Relaxed structures from a DFT study of F2 adsorbed on bare Mo(110)

They can include metastable forms and reference structures, such as a clean host or a free molecule. Learned potentials proposed many of the starting structures, and made any amorphous part.

A slab (F2Mo64), relaxed in r2SCAN+rVV10 with the first 32 atoms held:
66
Lattice="10.8912 0 0 -3.6304 10.2683 0 0 0 24" pbc="T T F"
Mo 0.908 1.284 5
Mo 3.63 1.284 5
Mo 6.353 1.284 5
Mo 9.076 1.284 5
Mo 0 3.851 5
Mo 2.723 3.851 5
Mo 5.446 3.851 5
Mo 8.168 3.851 5
Mo -0.908 6.418 5
Mo 1.815 6.418 5
Mo 4.538 6.418 5
Mo 7.261 6.418 5
Mo -1.815 8.985 5
Mo 0.908 8.985 5
Mo 3.63 8.985 5
Mo 6.353 8.985 5
Mo 0 0 7.223
Mo 2.723 0 7.223
Mo 5.446 0 7.223
Mo 8.168 0 7.223
Mo -0.908 2.567 7.223
Mo 1.815 2.567 7.223
Mo 4.538 2.567 7.223
Mo 7.261 2.567 7.223
Mo -1.815 5.134 7.223
Mo 0.908 5.134 7.223
Mo 3.63 5.134 7.223
Mo 6.353 5.134 7.223
Mo -2.723 7.701 7.223
Mo 0 7.701 7.223
Mo 2.723 7.701 7.223
Mo 5.446 7.701 7.223
Mo 6.357 1.287 9.447
Mo 5.454 3.85 9.449
Mo 8.164 3.853 9.437
Mo 0.91 8.981 9.443
Mo 3.636 8.983 9.448
Mo 6.36 8.973 9.447
Mo 0.917 1.285 9.491
Mo 3.63 1.288 9.474
Mo 9.088 1.285 9.463
Mo -0.004 3.845 9.452
Mo 2.731 3.849 9.453
Mo -0.91 6.415 9.453
Mo 1.812 6.412 9.451
Mo 4.539 6.415 9.456
Mo 7.26 6.416 9.457
Mo -1.809 8.978 9.455
Mo 4.55 2.54 11.608
Mo 7.254 2.548 11.58
Mo 9.923 2.604 11.599
Mo -1.793 5.113 11.578
Mo 0.932 5.12 11.58
Mo 3.629 5.147 11.574
Mo 6.352 5.125 11.577
Mo -0.012 7.726 11.591
Mo 2.731 7.684 11.588
Mo 5.465 7.695 11.586
Mo 8.155 7.725 11.592
Mo -3.609 10.215 11.619
Mo -0.796 10.19 11.621
Mo 1.89 10.226 11.582
Mo 4.531 10.257 11.574
Mo 1.792 2.638 11.651
F 0.268 1.648 13.054
F 3.02 1.665 13.086

A slab (F2Mo64), relaxed in r2SCAN+rVV10 with the first 32 atoms held:
66
Lattice="10.8912 0 0 -3.6304 10.2683 0 0 0 24" pbc="T T F"
Mo 0.908 1.284 5
Mo 3.63 1.284 5
Mo 6.353 1.284 5
Mo 9.076 1.284 5
Mo 0 3.851 5
Mo 2.723 3.851 5
Mo 5.446 3.851 5
Mo 8.168 3.851 5
Mo -0.908 6.418 5
Mo 1.815 6.418 5
Mo 4.538 6.418 5
Mo 7.261 6.418 5
Mo -1.815 8.985 5
Mo 0.908 8.985 5
Mo 3.63 8.985 5
Mo 6.353 8.985 5
Mo 0 0 7.223
Mo 2.723 0 7.223
Mo 5.446 0 7.223
Mo 8.168 0 7.223
Mo -0.908 2.567 7.223
Mo 1.815 2.567 7.223
Mo 4.538 2.567 7.223
Mo 7.261 2.567 7.223
Mo -1.815 5.134 7.223
Mo 0.908 5.134 7.223
Mo 3.63 5.134 7.223
Mo 6.353 5.134 7.223
Mo -2.723 7.701 7.223
Mo 0 7.701 7.223
Mo 2.723 7.701 7.223
Mo 5.446 7.701 7.223
Mo -0.009 3.844 9.445
Mo 5.449 3.848 9.44
Mo -0.908 6.418 9.447
Mo 0.907 8.985 9.447
Mo 3.634 8.995 9.445
Mo 0.907 1.286 9.454
Mo 3.63 1.286 9.452
Mo 6.353 1.282 9.456
Mo 9.078 1.282 9.459
Mo 2.718 3.861 9.465
Mo 8.169 3.851 9.456
Mo 1.787 6.437 9.487
Mo 4.526 6.419 9.465
Mo 7.258 6.417 9.452
Mo -1.794 8.97 9.453
Mo 6.351 8.985 9.454
Mo 2.743 0.002 11.566
Mo 8.174 -0.001 11.589
Mo 10.876 0.01 11.581
Mo -0.905 2.562 11.588
Mo 1.806 2.555 11.57
Mo 4.512 2.588 11.585
Mo 7.254 2.572 11.575
Mo -1.797 5.117 11.568
Mo 0.852 5.131 11.603
Mo 3.7 5.085 11.608
Mo 6.325 5.151 11.585
Mo 5.453 7.713 11.57
Mo 8.173 7.682 11.566
Mo 2.707 7.754 11.603
Mo 1.837 10.257 11.568
Mo -0.073 7.752 11.817
F 2.414 5.994 13.027
F 0.191 7.566 13.687

A slab (F2Mo64), relaxed in rev-vdW-DF2 with the first 32 atoms held:
66
Lattice="10.9054 0 0 -3.6351 10.2817 0 0 0 24.0312" pbc="T T F"
Mo 0.909 1.286 5.007
Mo 3.635 1.286 5.007
Mo 6.361 1.286 5.007
Mo 9.088 1.286 5.007
Mo 0 3.856 5.007
Mo 2.727 3.856 5.007
Mo 5.453 3.856 5.007
Mo 8.179 3.856 5.007
Mo -0.909 6.426 5.007
Mo 1.817 6.426 5.007
Mo 4.544 6.426 5.007
Mo 7.27 6.426 5.007
Mo -1.817 8.997 5.007
Mo 0.909 8.997 5.007
Mo 3.635 8.997 5.007
Mo 6.361 8.997 5.007
Mo 0 0 7.232
Mo 2.727 0 7.232
Mo 5.453 0 7.232
Mo 8.179 0 7.232
Mo -0.909 2.57 7.232
Mo 1.817 2.57 7.232
Mo 4.544 2.57 7.232
Mo 7.27 2.57 7.232
Mo -1.817 5.141 7.232
Mo 0.909 5.141 7.232
Mo 3.635 5.141 7.232
Mo 6.361 5.141 7.232
Mo -2.727 7.711 7.232
Mo 0 7.711 7.232
Mo 2.727 7.711 7.232
Mo 5.453 7.711 7.232
Mo 8.176 3.857 9.448
Mo 0.918 1.288 9.501
Mo 3.634 1.29 9.483
Mo 6.365 1.289 9.456
Mo 9.1 1.286 9.474
Mo -0.003 3.85 9.463
Mo 2.734 3.853 9.466
Mo 5.462 3.855 9.459
Mo -0.912 6.425 9.463
Mo 1.814 6.421 9.462
Mo 4.544 6.423 9.467
Mo 7.269 6.425 9.468
Mo -1.813 8.99 9.465
Mo 0.911 8.993 9.454
Mo 3.641 8.994 9.459
Mo 6.369 8.985 9.457
Mo 4.566 2.542 11.617
Mo 7.262 2.554 11.595
Mo 9.931 2.609 11.613
Mo -1.796 5.121 11.591
Mo 0.933 5.13 11.594
Mo 6.364 5.133 11.59
Mo 3.639 5.157 11.587
Mo -0.011 7.734 11.604
Mo 2.734 7.695 11.602
Mo 5.468 7.705 11.6
Mo 8.165 7.734 11.607
Mo -3.608 10.227 11.627
Mo -0.797 10.211 11.632
Mo 1.89 10.238 11.593
Mo 4.536 10.266 11.585
Mo 1.793 2.639 11.656
F 0.227 1.646 13.098
F 3.025 1.692 13.121

A slab (F2Mo64), relaxed in vdW-DF2 with the first 32 atoms held:
66
Lattice="11.1831 0 0 -3.7277 10.5435 0 0 0 24.6432" pbc="T T F"
Mo 0.932 1.318 5.134
Mo 3.727 1.318 5.134
Mo 6.523 1.318 5.134
Mo 9.319 1.318 5.134
Mo 0 3.954 5.134
Mo 2.796 3.954 5.134
Mo 5.592 3.954 5.134
Mo 8.387 3.954 5.134
Mo -0.932 6.59 5.134
Mo 1.864 6.59 5.134
Mo 4.66 6.59 5.134
Mo 7.456 6.59 5.134
Mo -1.864 9.226 5.134
Mo 0.932 9.226 5.134
Mo 3.727 9.226 5.134
Mo 6.523 9.226 5.134
Mo 0 0 7.417
Mo 2.796 0 7.417
Mo 5.592 0 7.417
Mo 8.387 0 7.417
Mo -0.932 2.636 7.417
Mo 1.864 2.636 7.417
Mo 4.66 2.636 7.417
Mo 7.456 2.636 7.417
Mo -1.864 5.272 7.417
Mo 0.932 5.272 7.417
Mo 3.727 5.272 7.417
Mo 6.523 5.272 7.417
Mo -2.796 7.907 7.417
Mo 0 7.907 7.417
Mo 2.796 7.907 7.417
Mo 5.592 7.907 7.417
Mo 3.727 1.322 9.732
Mo 6.529 1.322 9.698
Mo 9.334 1.321 9.722
Mo -0.007 3.95 9.704
Mo 2.801 3.95 9.714
Mo 5.602 3.951 9.704
Mo 8.383 3.955 9.688
Mo -0.935 6.588 9.709
Mo 1.86 6.585 9.705
Mo 4.66 6.586 9.71
Mo 7.454 6.588 9.711
Mo -1.856 9.22 9.711
Mo 0.935 9.223 9.695
Mo 3.734 9.224 9.702
Mo 6.534 9.213 9.701
Mo 0.942 1.321 9.753
Mo 4.704 2.607 11.914
Mo 7.44 2.621 11.894
Mo 10.167 2.692 11.915
Mo -1.836 5.241 11.889
Mo 0.962 5.259 11.896
Mo 3.736 5.296 11.882
Mo 6.526 5.266 11.886
Mo -0.016 7.938 11.903
Mo 2.804 7.89 11.898
Mo 5.606 7.896 11.9
Mo 8.358 7.934 11.909
Mo -0.807 10.446 11.937
Mo -3.693 10.454 11.931
Mo 1.942 10.499 11.895
Mo 4.647 10.522 11.878
Mo 1.83 2.749 11.952
F 0.185 1.65 13.416
F 3.084 1.747 13.429

A slab (F2Mo64), relaxed in RPBE with the first 32 atoms held:
66
Lattice="10.9969 0 0 -3.6656 10.3679 0 0 0 24.2328" pbc="T T F"
Mo 0.917 1.297 5.049
Mo 3.665 1.297 5.049
Mo 6.415 1.297 5.049
Mo 9.164 1.297 5.049
Mo 0 3.888 5.049
Mo 2.749 3.888 5.049
Mo 5.499 3.888 5.049
Mo 8.247 3.888 5.049
Mo -0.917 6.48 5.049
Mo 1.833 6.48 5.049
Mo 4.582 6.48 5.049
Mo 7.331 6.48 5.049
Mo -1.833 9.072 5.049
Mo 0.917 9.072 5.049
Mo 3.665 9.072 5.049
Mo 6.415 9.072 5.049
Mo 0 0 7.293
Mo 2.749 0 7.293
Mo 5.499 0 7.293
Mo 8.247 0 7.293
Mo -0.917 2.592 7.293
Mo 1.833 2.592 7.293
Mo 4.582 2.592 7.293
Mo 7.331 2.592 7.293
Mo -1.833 5.184 7.293
Mo 0.917 5.184 7.293
Mo 3.665 5.184 7.293
Mo 6.415 5.184 7.293
Mo -2.749 7.776 7.293
Mo 0 7.776 7.293
Mo 2.749 7.776 7.293
Mo 5.499 7.776 7.293
Mo 6.415 1.3 9.531
Mo -0.013 3.892 9.537
Mo 5.51 3.885 9.545
Mo 8.259 3.884 9.542
Mo -0.922 6.48 9.549
Mo 1.828 6.478 9.546
Mo -1.836 9.07 9.547
Mo 0.912 9.07 9.54
Mo 3.667 9.071 9.544
Mo 6.422 9.058 9.541
Mo 0.914 1.298 9.578
Mo 3.668 1.294 9.558
Mo 9.18 1.296 9.56
Mo 2.753 3.884 9.56
Mo 4.582 6.475 9.552
Mo 7.334 6.477 9.551
Mo 4.636 2.561 11.714
Mo 7.308 2.58 11.681
Mo 1.817 2.688 11.672
Mo -1.803 5.147 11.688
Mo 0.927 5.18 11.689
Mo 3.679 5.222 11.68
Mo 6.419 5.182 11.69
Mo -0.02 7.808 11.691
Mo 2.747 7.756 11.695
Mo 5.516 7.758 11.693
Mo 8.223 7.801 11.702
Mo -3.639 10.331 11.741
Mo -0.852 10.328 11.726
Mo 1.883 10.33 11.684
Mo 4.539 10.336 11.659
Mo 10.037 2.584 11.763
F 2.97 1.756 13.24
F -0.319 1.315 13.401
